Relaxed structures from a DFT study of these cases:
- a Si dangling bond (backed by three N) with added Cl near the interface of SiO2 on Si3N4
- a Si dangling bond (backed by three N) near the interface of SiO2 on Si3N4

They can include metastable forms and reference structures, such as a clean host or a free molecule. Learned potentials proposed many of the starting structures, and made any amorphous part.

A periodic cell (ClH10N81O75Si97), relaxed in r2SCAN:
264
Lattice="11.3 0 0 0 11.3 0 0.0291 0.0511 25.4063" pbc="T T T"
O 6.292 10.159 0.11
Si 6.859 8.638 0.234
N 1.783 6.479 0.335
Si 3.201 9.742 0.293
O 10.493 10.599 0.316
O 8.996 5.904 0.364
N 10.708 7.874 0.422
Si 9.62 2.266 0.682
O 4.984 5.942 0.782
N 4.175 8.377 0.803
O 11.073 2.96 0.932
N 1.663 9.276 0.865
Si 1.141 2.027 1.047
Si 6.117 4.82 1.074
N 3.756 11.172 1.052
Si 5.492 10.938 1.243
N 8.293 3.113 1.283
Si 3.469 3.846 1.311
Si 10.002 6.625 1.407
N 6.254 1.062 1.593
O 2.544 2.556 1.651
N 5.079 3.535 1.709
N 9.251 0.88 1.823
N 6.621 7.983 1.825
Si 10.61 11.137 1.878
N 11.198 5.516 1.998
Si 1.52 6.143 1.959
Si 7.762 1.61 2.066
N 0.668 0.893 2.21
N 2.711 4.976 2.331
N 7.102 5.299 2.426
Si 5.022 8.437 2.364
Si 1.298 9.199 2.565
Si 5.505 2.179 2.704
N 5.19 10.081 2.75
Si 8.027 3.906 2.798
N 10.976 9.78 2.848
N 9.145 7.118 2.9
H 10.264 9.063 2.948
Si 3.743 11.046 2.852
Si 7.387 6.941 2.952
N 1.472 7.552 3.076
N 7.061 2.56 3.404
Si 10.976 4.615 3.447
H 3.596 6.95 3.487
N 2.385 10.192 3.495
N 4.268 1.304 3.588
N 0.878 3.429 3.739
N 9.487 3.844 3.73
N 4.406 7.514 3.696
Si 0.703 1.697 3.827
Si 2.381 4.255 3.844
H 9.711 1.836 4.09
N 10.463 1.273 4.453
Si 9.655 6.716 4.535
N 11.16 5.994 4.639
N 6.825 7.386 4.592
N 2.418 5.678 4.735
Si 1.338 6.923 4.729
N 1.954 1.137 4.905
N 3.43 3.533 4.985
Si 3.515 1.874 5.086
N 8.436 5.546 5.113
Si 1.897 10.706 5.086
H 7.406 2.445 5.216
Si 5.241 7.207 5.168
Si 9.028 4.009 5.454
Cl 5.885 10.776 5.636
N 0.337 10.39 5.668
Si 10.293 0.29 5.783
Si 7.788 6.836 5.93
N 9.273 7.764 5.859
N 8.064 2.697 5.964
Si 3.309 4.987 5.962
N 4.876 5.65 6.017
N 1.848 7.691 6.228
N 3.064 10.125 6.248
N 8.947 10.655 6.296
H 10.856 4.985 6.365
N 5.052 8.227 6.606
N 4.145 1.552 6.689
N 10.179 4.285 6.651
Si 3.349 8.508 6.828
Si 9.311 9.06 6.916
Si 4.268 11.154 6.908
N 10.758 0.839 7.312
N 2.283 5.158 7.378
Si 5.797 5.258 7.435
N 7.016 6.532 7.41
Si 0.378 10.623 7.375
Si 7.481 2.477 7.561
N 6.069 3.529 7.661
Si 1.82 6.777 7.753
N 7.717 9.133 7.779
Si 7.998 10.875 7.761
Si 6.341 8.11 7.881
N 6.828 0.867 7.96
N 10.786 9.272 7.959
N 1.654 0.195 8.145
Si 4.675 2.546 8.1
Si 10.264 3.78 8.244
N 0.598 3.145 8.274
Si 0.55 1.481 8.412
N 3.151 7.676 8.354
N 8.944 2.696 8.51
Si 1.964 4.055 8.643
N 4.272 10.816 8.625
N 3.275 3.088 8.905
N 4.904 5.532 8.852
N 0.576 6.933 8.955
Si 5.689 0.358 9.233
N 8.9 11.148 9.203
Si 0.255 8.593 9.313
Si 2.627 10.943 9.419
Si 4.296 7.001 9.456
N 5.621 8.128 9.487
Si 9.421 1.45 9.6
N 10.225 4.835 9.598
H 5.277 4.973 9.611
N 5.096 1.834 9.712
N 1.719 9.534 9.876
N 11.109 1.256 9.977
H 9.369 4.809 10.134
N 1.708 4.817 10.179
Si 0.243 5.723 10.219
N 6.476 10.634 10.308
Si 3.58 2.28 10.431
N 2.445 0.961 10.666
Si 8.065 11.165 10.687
N 10.92 8.684 10.903
Si 5.874 9.127 10.859
N 8.45 1.569 10.994
N 3.868 6.478 11.05
H 8.804 7.06 11.046
Si 0.667 0.843 11.379
Si 2.928 5.006 11.366
Si 1.194 9.204 11.477
N 3.678 3.462 11.727
Si 9.982 7.543 11.779
N 11.165 6.244 11.852
O 7.046 8.731 11.948
N 4.469 9.173 11.922
N 8.715 10.743 12.245
Si 3.771 7.63 12.329
N 0.966 10.667 12.29
N 2.043 7.999 12.413
Si 9.094 1.157 12.505
N 10.797 1.583 12.604
O 2.231 5.398 12.795
O 5.623 4.737 12.935
Si 1.153 6.601 12.947
Si 7.443 9.933 13.016
N 6.096 11.062 13.045
Si 4.546 3.534 13.265
N 9.629 8.162 13.337
Si 4.615 10.247 13.326
H 10.198 8.98 13.536
O 3.272 11.139 13.541
O 5.431 2.243 13.609
O 8.061 1.621 13.697
N 4.667 7.048 13.763
Si 1.712 10.744 13.819
Si 6.024 5.96 13.92
O 7.474 6.749 13.904
Si 6.523 1.139 13.975
Si 0.131 1.884 14.14
O 1.232 3.059 14.173
O 0.839 6.869 14.528
Si 8.427 7.942 14.535
O 0.91 0.551 14.646
O 3.624 3.746 14.63
O 1.54 9.415 14.69
N 7.577 9.439 14.664
N 4.851 9.544 14.908
O 10.286 2.216 15.21
O 6.207 5.156 15.33
Si 4.525 7.914 15.254
Si 2.265 3.282 15.418
O 6.398 0.525 15.489
Si 1.539 8.007 15.469
Si 6.29 10.184 15.646
O 3.059 7.612 15.847
O 9.129 7.768 15.978
O 2.441 1.864 16.243
O 5.649 7.402 16.335
O 1.53 4.35 16.449
Si 6.342 5.969 16.72
Si 10.253 2.001 16.806
O 10.508 5.78 16.822
O 0.817 8.229 16.888
O 8.755 1.557 17.145
Si 9.314 6.782 17.243
O 0.09 0.959 17.265
O 7.836 6.093 17.342
O 6.16 9.949 17.256
Si 1.698 0.891 17.369
Si 0.222 4.662 17.405
O 1.975 10.568 17.478
O 10.595 3.36 17.578
O 5.473 5.139 17.757
Si 1.218 9.251 18.098
O 4.685 2.793 18.367
Si 7.978 1.789 18.534
O 7.281 3.253 18.583
Si 5.836 10.77 18.622
O 6.84 0.702 18.7
O 2.262 1.572 18.732
Si 5.804 3.909 18.737
O 9.683 7.498 18.665
O 11.093 9.707 18.73
O 4.38 0.163 18.758
O 0.616 5.122 18.89
Si 3.829 1.645 19.129
O 2.094 8.399 19.193
Si 9.983 8.843 19.542
O 9.061 1.494 19.69
O 8.561 9.572 19.764
O 6.032 9.842 19.942
O 5.738 4.609 20.187
O 3.837 6.556 20.202
Si 0.742 4.978 20.495
Si 2.508 7.468 20.476
O 3.93 2.115 20.671
O 1.84 3.81 20.717
O 1.317 6.443 20.939
Si 7.376 9.843 20.854
O 10.609 8.745 21.049
Si 4.837 5.609 21.084
Si 8.973 0.996 21.227
O 10.649 4.553 21.272
Si 3.132 3.244 21.508
O 7.671 11.33 21.485
O 10.245 0.07 21.595
O 2.888 8.456 21.714
O 8.95 2.417 22.012
O 3.985 4.546 21.972
O 5.793 6.537 21.974
O 7.278 8.714 22.012
Si 10.839 9.964 22.128
Si 10.034 3.557 22.442
O 1.118 10.268 22.354
O 2.654 2.458 22.811
Si 6.809 7.407 22.873
O 11.274 2.677 22.971
Si 2.183 9.206 22.951
O 8.094 6.495 23.276
O 10.123 9.473 23.488
Si 1.39 2.935 23.667
O 9.325 4.33 23.684
O 1.431 4.619 23.735
O 1.263 8.149 23.777
O 3.659 6.557 23.989
O 3.214 9.829 24.048
Si 8.327 5.367 24.431
N 6.101 7.793 24.386
Si 2.522 5.512 24.563
H 9.527 1.828 24.718
O 1.475 1.873 24.892
O 6.909 4.779 25.009
Si 4.687 7.179 25.12
Si 9.951 9.278 25.079
O 3.344 4.25 25.168
O 8.432 8.893 25.344
Si 1.062 7.997 25.371

A periodic cell (ClH10N81O75Si97, charge +1, net moment 1 μB), relaxed in r2SCAN:
264
Lattice="11.3 0 0 0 11.3 0 0.0291 0.0511 25.4063" pbc="T T T"
O 6.294 10.159 0.1
Si 6.867 8.64 0.21
N 1.788 6.477 0.326
Si 3.201 9.746 0.276
O 10.506 10.599 0.313
O 8.989 5.905 0.362
N 10.714 7.876 0.417
Si 9.627 2.265 0.672
O 4.986 5.946 0.777
N 4.18 8.381 0.781
O 11.077 2.96 0.941
N 1.67 9.273 0.862
Si 1.146 2.027 1.045
Si 6.114 4.819 1.062
N 3.758 11.171 1.052
Si 5.496 10.937 1.233
N 8.297 3.108 1.277
Si 3.47 3.844 1.307
Si 10.005 6.626 1.39
N 6.258 1.058 1.59
O 2.546 2.557 1.663
N 5.08 3.534 1.71
N 9.258 0.878 1.821
N 6.627 7.983 1.808
Si 1.52 6.138 1.943
Si 10.615 11.135 1.871
N 11.198 5.518 1.993
Si 7.768 1.605 2.057
N 0.671 0.894 2.214
N 2.715 4.979 2.33
Si 5.028 8.436 2.326
N 7.098 5.295 2.422
Si 1.298 9.197 2.554
Si 5.511 2.176 2.697
N 5.194 10.074 2.746
Si 8.027 3.902 2.785
N 10.98 9.78 2.849
Si 3.748 11.039 2.844
Si 7.393 6.938 2.92
N 9.145 7.116 2.892
H 10.268 9.061 2.933
N 1.475 7.548 3.073
N 7.066 2.556 3.401
Si 10.973 4.616 3.437
H 3.536 7.011 3.44
N 2.388 10.186 3.496
N 4.285 1.291 3.598
N 4.399 7.49 3.645
N 0.878 3.436 3.744
N 9.482 3.855 3.727
Si 0.697 1.705 3.82
Si 2.383 4.258 3.837
H 9.703 1.832 4.073
N 10.46 1.287 4.457
Si 9.645 6.716 4.525
N 11.147 5.993 4.637
N 6.81 7.379 4.577
N 2.409 5.679 4.739
Si 1.317 6.917 4.714
N 1.952 1.145 4.901
N 3.44 3.538 4.989
Si 3.518 1.871 5.074
N 8.424 5.55 5.122
Si 5.225 7.154 5.089
Si 1.872 10.718 5.064
H 7.411 2.445 5.201
Si 9.026 4.011 5.447
N 0.323 10.399 5.664
Cl 5.809 10.572 5.727
Si 10.283 0.304 5.783
N 9.257 7.776 5.846
Si 7.779 6.847 5.92
N 8.063 2.696 5.957
Si 3.28 4.981 5.968
N 4.844 5.692 6.048
N 1.811 7.684 6.226
N 3.018 10.129 6.261
N 8.938 10.662 6.3
H 10.851 4.984 6.36
N 10.172 4.289 6.648
N 5.017 8.207 6.562
N 4.16 1.539 6.678
Si 3.266 8.519 6.803
Si 9.33 9.069 6.906
Si 4.198 11.158 6.957
N 10.754 0.843 7.314
N 2.277 5.152 7.385
N 7.005 6.541 7.41
Si 0.378 10.635 7.372
Si 5.796 5.254 7.452
Si 7.482 2.474 7.552
N 6.062 3.531 7.642
Si 1.809 6.763 7.751
N 7.746 9.135 7.802
Si 8.016 10.887 7.779
N 6.821 0.859 7.938
Si 6.423 8.097 7.968
N 10.792 9.274 7.953
Si 4.671 2.546 8.099
N 1.651 0.204 8.154
Si 10.254 3.79 8.243
N 0.588 3.15 8.273
N 3.184 7.659 8.312
Si 0.538 1.487 8.421
N 8.934 2.703 8.512
Si 1.954 4.048 8.654
N 4.252 10.814 8.651
N 3.271 3.085 8.898
N 4.911 5.532 8.865
N 0.592 6.939 8.96
Si 5.688 0.36 9.231
N 8.901 11.163 9.218
Si 0.254 8.598 9.316
Si 2.609 10.952 9.446
Si 4.303 6.997 9.472
N 5.629 8.127 9.505
Si 9.413 1.468 9.619
N 10.216 4.856 9.589
H 5.255 4.953 9.623
N 5.097 1.838 9.702
N 1.726 9.521 9.873
N 11.103 1.268 9.985
H 9.376 4.803 10.147
N 1.704 4.816 10.183
Si 0.24 5.725 10.228
N 6.477 10.636 10.301
Si 3.579 2.285 10.436
N 2.439 0.971 10.673
Si 8.061 11.177 10.704
N 10.917 8.687 10.9
Si 5.869 9.145 10.887
N 8.441 1.581 11.008
N 3.856 6.486 11.05
H 8.801 7.064 11.042
Si 0.652 0.854 11.397
Si 2.922 5.006 11.376
Si 1.19 9.204 11.483
N 3.68 3.467 11.723
Si 9.974 7.549 11.783
N 11.16 6.248 11.852
N 4.46 9.181 11.925
O 7.049 8.741 11.952
Si 3.766 7.636 12.34
N 0.964 10.671 12.287
N 8.712 10.753 12.254
N 2.037 7.998 12.41
Si 9.088 1.169 12.522
N 10.791 1.592 12.612
O 2.224 5.4 12.798
O 5.615 4.745 12.93
Si 1.146 6.603 12.956
Si 7.444 9.939 13.033
N 6.094 11.066 13.044
Si 4.546 3.539 13.274
N 9.62 8.17 13.336
Si 4.611 10.256 13.339
H 10.201 8.977 13.548
O 3.266 11.146 13.539
O 5.428 2.245 13.603
O 8.055 1.627 13.709
N 4.661 7.053 13.761
Si 1.707 10.747 13.824
Si 6.021 5.963 13.922
O 7.468 6.756 13.896
Si 6.516 1.142 13.985
Si 0.129 1.891 14.152
O 1.237 3.057 14.17
O 0.83 6.873 14.53
Si 8.422 7.941 14.542
O 0.897 0.549 14.644
O 3.621 3.75 14.631
O 1.54 9.411 14.682
N 7.573 9.441 14.674
N 4.847 9.546 14.911
O 10.283 2.227 15.216
O 6.206 5.157 15.326
Si 4.52 7.915 15.259
Si 2.263 3.281 15.424
O 6.387 0.524 15.493
Si 1.533 8.009 15.475
Si 6.285 10.183 15.66
O 3.053 7.609 15.845
O 9.13 7.761 15.976
O 2.437 1.859 16.24
O 5.649 7.401 16.329
O 1.525 4.347 16.45
Si 6.339 5.966 16.721
Si 10.248 2.001 16.814
O 10.506 5.776 16.824
O 0.809 8.233 16.889
O 8.75 1.553 17.143
Si 9.313 6.778 17.246
O 0.087 0.957 17.26
O 7.832 6.092 17.34
O 6.151 9.944 17.263
Si 1.693 0.89 17.372
Si 0.219 4.659 17.412
O 1.973 10.568 17.476
O 10.593 3.358 17.588
O 5.463 5.137 17.752
Si 1.214 9.254 18.101
O 4.676 2.79 18.359
Si 7.97 1.789 18.531
O 7.273 3.252 18.57
Si 5.827 10.769 18.631
O 6.833 0.7 18.699
O 2.256 1.574 18.733
Si 5.796 3.905 18.73
O 9.68 7.498 18.664
O 11.089 9.71 18.73
O 4.371 0.16 18.76
O 0.617 5.123 18.894
Si 3.824 1.645 19.128
O 2.091 8.398 19.191
Si 9.978 8.846 19.538
O 9.053 1.5 19.689
O 8.557 9.577 19.757
O 6.027 9.841 19.949
O 5.732 4.602 20.181
O 3.836 6.555 20.197
Si 0.743 4.979 20.498
Si 2.509 7.466 20.472
O 3.93 2.115 20.669
O 1.837 3.808 20.724
O 1.319 6.443 20.944
Si 7.376 9.845 20.851
O 10.603 8.746 21.046
Si 4.835 5.605 21.076
Si 8.967 0.998 21.224
O 10.651 4.553 21.279
Si 3.135 3.243 21.507
O 7.67 11.329 21.487
O 10.243 0.075 21.59
O 2.894 8.458 21.708
O 8.948 2.417 22.015
O 3.985 4.547 21.974
O 5.796 6.531 21.966
O 7.287 8.711 22.007
Si 10.838 9.969 22.115
O 1.118 10.272 22.343
Si 10.035 3.553 22.44
O 2.66 2.454 22.813
Si 6.816 7.401 22.855
Si 2.185 9.213 22.935
O 11.272 2.669 22.975
O 8.098 6.488 23.269
O 10.13 9.476 23.482
Si 1.392 2.928 23.659
O 9.333 4.322 23.693
O 1.431 4.612 23.736
O 1.27 8.154 23.771
O 3.663 6.553 23.979
O 3.212 9.841 24.038
Si 8.329 5.362 24.422
N 6.109 7.789 24.372
Si 2.526 5.506 24.549
H 9.54 1.821 24.712
O 1.481 1.874 24.895
O 6.911 4.774 25.006
Si 4.694 7.176 25.1
Si 9.959 9.282 25.067
O 3.348 4.25 25.168
O 8.442 8.9 25.346
Si 1.068 7.996 25.359

A periodic cell (ClH10N81O75Si97, charge +2), relaxed in r2SCAN:
264
Lattice="11.3 0 0 0 11.3 0 0.0291 0.0511 25.4063" pbc="T T T"
O 6.295 10.146 0.105
Si 6.871 8.626 0.218
N 1.794 6.475 0.322
Si 3.199 9.721 0.275
O 10.509 10.594 0.307
O 8.983 5.899 0.376
N 10.714 7.873 0.422
Si 9.632 2.257 0.656
O 4.986 5.945 0.792
N 4.181 8.366 0.792
O 11.072 2.962 0.944
N 1.668 9.267 0.862
Si 1.143 2.03 1.04
Si 6.111 4.813 1.06
N 3.764 11.148 1.067
Si 5.502 10.929 1.23
N 8.292 3.091 1.256
Si 3.471 3.84 1.304
Si 10.01 6.62 1.387
N 6.252 1.047 1.597
O 2.545 2.553 1.663
N 5.081 3.527 1.713
N 9.263 0.872 1.83
N 6.629 7.981 1.83
Si 1.532 6.142 1.939
Si 10.622 11.125 1.859
Si 7.768 1.593 2.043
N 11.208 5.523 1.992
N 0.668 0.896 2.214
N 2.721 4.977 2.329
Si 5.019 8.403 2.338
N 7.101 5.282 2.425
Si 1.299 9.193 2.553
Si 5.511 2.174 2.701
N 5.17 10.06 2.741
Si 8.029 3.886 2.755
N 10.98 9.778 2.85
Si 7.399 6.921 2.92
N 9.148 7.091 2.915
H 10.268 9.059 2.921
Si 3.735 11.05 2.858
N 1.486 7.549 3.071
N 7.076 2.546 3.391
Si 10.98 4.626 3.428
H 3.608 6.919 3.467
N 2.382 10.19 3.496
N 4.279 1.291 3.6
N 0.875 3.441 3.744
N 9.475 3.876 3.706
N 4.42 7.479 3.682
Si 0.696 1.71 3.816
Si 2.384 4.258 3.834
H 9.675 1.622 3.918
N 10.458 1.31 4.468
Si 9.677 6.732 4.544
N 11.171 5.997 4.646
N 6.841 7.286 4.605
N 2.427 5.679 4.737
Si 1.346 6.925 4.712
N 1.943 1.145 4.903
N 3.43 3.531 4.985
Si 3.509 1.871 5.081
Si 5.236 7.144 5.147
Si 1.879 10.715 5.07
H 7.394 2.419 5.2
N 8.51 5.533 5.237
Si 9.045 3.933 5.412
N 0.329 10.386 5.666
Cl 5.857 10.709 5.687
Si 10.291 0.295 5.771
N 9.266 7.788 5.858
N 8.047 2.673 5.954
Si 3.294 4.972 5.964
N 4.863 5.646 6.044
Si 7.807 6.84 5.974
N 1.843 7.695 6.22
N 3.045 10.136 6.248
H 10.918 4.898 6.294
N 8.943 10.669 6.3
N 10.224 4.22 6.606
N 5.042 8.2 6.581
N 4.142 1.554 6.689
Si 3.321 8.523 6.801
Si 9.321 9.079 6.922
Si 4.226 11.167 6.938
N 10.765 0.855 7.29
N 2.271 5.162 7.378
N 7.009 6.539 7.436
Si 0.382 10.633 7.368
Si 5.796 5.253 7.464
Si 7.468 2.478 7.554
N 6.059 3.53 7.657
Si 1.81 6.785 7.744
N 7.725 9.142 7.787
Si 8 10.887 7.769
Si 6.367 8.113 7.927
N 6.822 0.865 7.954
N 10.78 9.291 7.963
Si 4.659 2.551 8.106
N 1.647 0.205 8.152
Si 10.236 3.806 8.248
N 0.569 3.169 8.274
N 3.167 7.683 8.333
Si 0.535 1.486 8.409
N 8.927 2.719 8.503
N 4.257 10.819 8.638
Si 1.958 4.075 8.657
N 3.257 3.094 8.903
N 4.896 5.537 8.867
N 0.583 6.949 8.946
Si 5.679 0.362 9.242
N 8.897 11.182 9.209
Si 0.25 8.605 9.317
Si 2.618 10.959 9.437
Si 4.3 7.007 9.48
N 5.619 8.139 9.499
Si 9.403 1.488 9.62
N 10.2 4.889 9.566
H 5.236 4.962 9.631
N 5.083 1.841 9.705
N 1.728 9.527 9.866
N 11.101 1.288 9.971
H 9.341 4.881 10.1
N 1.689 4.824 10.183
Si 0.234 5.747 10.222
N 6.478 10.639 10.298
Si 3.572 2.294 10.447
N 2.43 0.979 10.664
Si 8.056 11.186 10.709
N 10.921 8.697 10.9
Si 5.87 9.143 10.885
N 8.437 1.592 11.005
H 8.798 7.087 11.031
N 3.848 6.488 11.053
Si 0.651 0.862 11.4
Si 2.914 5.011 11.383
Si 1.196 9.207 11.485
N 3.67 3.473 11.726
N 11.153 6.265 11.842
Si 9.964 7.565 11.786
O 7.055 8.748 11.947
N 4.461 9.184 11.922
Si 3.769 7.639 12.346
N 0.971 10.679 12.277
N 8.712 10.763 12.25
N 2.036 7.999 12.403
Si 9.087 1.179 12.524
N 10.793 1.603 12.601
O 2.206 5.401 12.797
O 5.607 4.751 12.929
Si 1.138 6.611 12.957
Si 7.445 9.943 13.035
N 6.095 11.071 13.038
Si 4.542 3.545 13.283
N 9.614 8.18 13.336
Si 4.614 10.26 13.34
O 3.267 11.151 13.528
O 5.422 2.247 13.595
H 10.208 8.972 13.566
O 8.05 1.638 13.703
N 4.658 7.057 13.762
Si 1.712 10.754 13.824
Si 6.02 5.966 13.925
O 7.463 6.763 13.891
Si 6.512 1.148 13.984
Si 0.126 1.9 14.152
O 1.232 3.066 14.172
O 0.821 6.886 14.526
Si 8.416 7.943 14.546
O 0.893 0.553 14.633
O 3.615 3.755 14.632
O 1.542 9.414 14.67
N 7.57 9.446 14.674
N 4.847 9.55 14.909
O 10.271 2.22 15.207
O 6.205 5.16 15.326
Si 4.517 7.919 15.264
Si 2.259 3.285 15.431
O 6.384 0.529 15.49
Si 1.529 8.017 15.478
Si 6.283 10.189 15.666
O 3.048 7.614 15.842
O 9.13 7.765 15.974
O 2.433 1.859 16.235
O 5.648 7.403 16.327
O 1.523 4.352 16.453
Si 6.339 5.968 16.724
Si 10.241 2.001 16.81
O 10.509 5.784 16.824
O 0.803 8.245 16.886
O 8.745 1.55 17.144
Si 9.313 6.782 17.248
O 0.084 0.96 17.252
O 7.832 6.097 17.338
O 6.147 9.948 17.265
Si 1.69 0.894 17.374
Si 0.214 4.661 17.413
O 1.97 10.572 17.475
O 10.584 3.361 17.576
O 5.462 5.139 17.753
Si 1.211 9.261 18.104
O 4.675 2.792 18.358
Si 7.967 1.789 18.533
O 7.271 3.253 18.571
Si 5.823 10.771 18.636
O 6.831 0.7 18.705
O 2.253 1.58 18.732
Si 5.794 3.906 18.731
O 9.679 7.504 18.664
O 11.087 9.718 18.733
O 4.367 0.161 18.762
O 0.608 5.117 18.899
Si 3.822 1.647 19.126
O 2.087 8.398 19.189
Si 9.977 8.85 19.539
O 9.05 1.502 19.693
O 8.556 9.577 19.767
O 6.023 9.84 19.952
O 5.728 4.601 20.183
O 3.837 6.559 20.202
Si 0.738 4.978 20.502
Si 2.506 7.466 20.468
O 3.929 2.117 20.669
O 1.829 3.805 20.734
O 1.319 6.442 20.945
Si 7.371 9.847 20.855
O 10.607 8.749 21.047
Si 4.833 5.604 21.077
Si 8.96 1 21.227
O 10.647 4.556 21.289
Si 3.133 3.242 21.506
O 7.664 11.329 21.493
O 10.236 0.079 21.601
O 2.888 8.461 21.706
O 8.94 2.417 22.022
O 3.979 4.549 21.977
O 5.795 6.524 21.977
O 7.281 8.714 22.016
Si 10.832 9.972 22.115
Si 10.03 3.55 22.441
O 1.111 10.278 22.361
O 2.662 2.451 22.815
Si 6.818 7.398 22.853
Si 2.18 9.213 22.931
O 11.265 2.664 22.981
O 8.102 6.49 23.277
O 10.119 9.467 23.481
Si 1.389 2.92 23.652
O 9.334 4.314 23.708
O 1.428 4.604 23.744
O 1.268 8.15 23.769
O 3.667 6.548 23.981
O 3.214 9.828 24.043
Si 8.33 5.359 24.422
N 6.116 7.778 24.384
Si 2.529 5.499 24.543
H 9.553 1.79 24.705
O 1.478 1.869 24.895
O 6.91 4.774 25.011
Si 4.698 7.164 25.1
Si 9.957 9.276 25.062
O 3.358 4.248 25.167
Si 1.066 7.988 25.353
O 8.446 8.899 25.378
